Relaxed point defects in GaGe2Sb (I-42d)

Each is one defect in a periodic cell, named by the atoms that it adds and removes. Nearby atoms may have rearranged, and its site needn't be the most stable one. Unless it was free, the lattice is the bulk crystal's, which may come from another functional.

One interstitial Na atom (Ga32Ge64NaSb32, charge +1), relaxed in r2SCAN+rVV10:
129
Lattice="11.7882 11.7882 0 -11.7882 11.7882 0 0 11.7882 11.8338" pbc="T T T"
Ga 0.003 0.028 0.002
Sb -2.941 2.953 0.003
Ga -5.89 5.906 0.003
Ga 0.002 5.904 0.002
Sb -8.837 8.835 0
Sb -2.941 8.834 -0.001
Sb 2.952 8.835 0.005
Ga -5.896 11.778 0.006
Ga 0.011 11.781 0
Ga 5.889 11.815 0.003
Sb 2.953 14.737 0.005
Na -2.946 17.685 0.043
Ge -1.291 4.419 1.471
Ge -4.594 7.365 1.49
Ge 1.298 7.362 1.49
Ge -7.195 10.302 1.475
Ge -1.293 10.306 1.466
Ge 4.592 10.325 1.462
Ge -4.615 13.231 1.509
Ge 1.307 13.247 1.48
Ge -10.484 13.264 1.492
Ge 7.194 13.267 1.488
Ge -7.195 16.198 1.477
Ge -1.243 16.153 1.514
Ge 4.603 16.209 1.47
Ge -4.651 19.207 1.547
Ge 1.302 19.159 1.498
Ge -1.278 22.129 1.488
Ga 0.002 2.957 2.957
Ga -5.892 8.845 2.959
Ga 0.002 8.848 2.955
Ga 5.851 8.902 3.002
Sb -2.947 11.771 2.963
Sb 2.947 11.786 2.963
Sb 8.839 11.8 2.966
Ga -5.9 14.738 2.963
Ga 0.043 14.696 2.997
Ga 5.897 14.748 2.957
Sb -8.846 17.675 2.961
Sb 2.95 17.681 2.961
Sb 8.842 17.677 2.957
Ga 0.004 20.643 2.963
Sb 2.945 23.571 2.96
Sb -2.95 17.677 3.053
Ge -1.472 7.542 4.432
Ge -4.422 10.123 4.441
Ge 1.471 10.131 4.433
Ge -7.371 13.43 4.443
Ge -1.486 13.432 4.443
Ge 4.424 13.44 4.433
Ge -10.313 16.019 4.438
Ge 1.482 16.035 4.442
Ge 7.371 16.027 4.433
Ge -7.377 19.322 4.445
Ge 4.423 19.331 4.44
Ge -4.408 21.927 4.445
Ge 1.478 21.92 4.441
Ge -1.466 25.23 4.444
Ge -4.442 16.004 4.468
Ge -1.451 19.347 4.469
Sb 0.006 5.891 5.908
Ga -2.946 8.844 5.911
Ga 2.952 8.862 5.912
Sb 0.008 11.794 5.91
Sb 5.895 11.783 5.912
Ga -8.84 14.743 5.919
Ga -2.945 14.742 5.933
Ga 2.945 14.742 5.909
Ga 8.844 14.752 5.911
Sb -5.899 17.681 5.93
Sb 0.013 17.677 5.931
Sb 5.9 17.677 5.913
Ga -2.948 20.641 5.93
Ga 2.951 20.639 5.918
Sb 0.007 23.572 5.919
Sb 5.9 23.57 5.919
Ge -1.666 10.336 7.38
Ge -4.246 13.257 7.39
Ge 1.653 13.262 7.385
Ge -7.549 16.201 7.413
Ge -1.648 16.207 7.413
Ge 4.223 16.222 7.385
Ge -10.112 19.136 7.362
Ge -4.242 19.151 7.392
Ge 1.662 19.154 7.39
Ge 7.542 19.153 7.383
Ge -7.54 22.1 7.408
Ge -1.642 22.097 7.406
Ge 4.243 22.101 7.406
Ge -4.222 25.026 7.364
Ge 1.657 25.042 7.386
Ge -1.64 27.991 7.399
Sb 0.065 8.913 8.796
Sb 5.834 14.663 8.802
Ga -2.939 11.812 8.876
Ga 2.952 11.801 8.87
Sb 0.003 14.733 8.878
Ga -8.834 17.692 8.88
Ga -2.945 17.692 8.88
Ga 2.949 17.694 8.882
Ga 8.849 17.692 8.853
Sb -5.895 20.624 8.879
Sb 0.002 20.621 8.877
Sb 5.896 20.631 8.875
Ga -2.946 23.568 8.872
Ga 2.951 23.584 8.878
Sb 0.001 26.515 8.873
Sb 5.894 26.521 8.88
Ge 4.422 18.983 10.35
Ge 7.351 22.311 10.34
Ge -1.45 24.833 10.334
Ge -4.507 28.073 10.257
Ge 1.48 28.163 10.346
Ge -1.375 30.869 10.253
Ge -1.471 13.089 10.358
Ge -4.42 16.387 10.356
Ge 1.473 16.387 10.354
Ge -7.363 18.972 10.357
Ge -1.469 18.969 10.356
Ge -10.297 22.3 10.369
Ge -4.42 22.272 10.357
Ge 1.481 22.269 10.352
Ge -7.377 24.849 10.372
Ge 4.417 24.873 10.355
Sb 2.949 14.735 11.83
Ga 5.864 17.678 11.826
Sb 8.853 20.707 11.831
Sb -2.949 26.437 11.826
Ga 0.036 29.494 11.82
